Relaxed crystal structures

Gd2FeOs3 (R-3m), relaxed in r2SCAN:
{"group": "R-3m", "cell": {"a": 5.356, "c": 12.871}, "sites": [["Gd", "6c", 0, 0, 0.1237], ["Fe", "3b", 0, 0, 0.5], ["Os", "9e", 0.5, 0, 0]]}
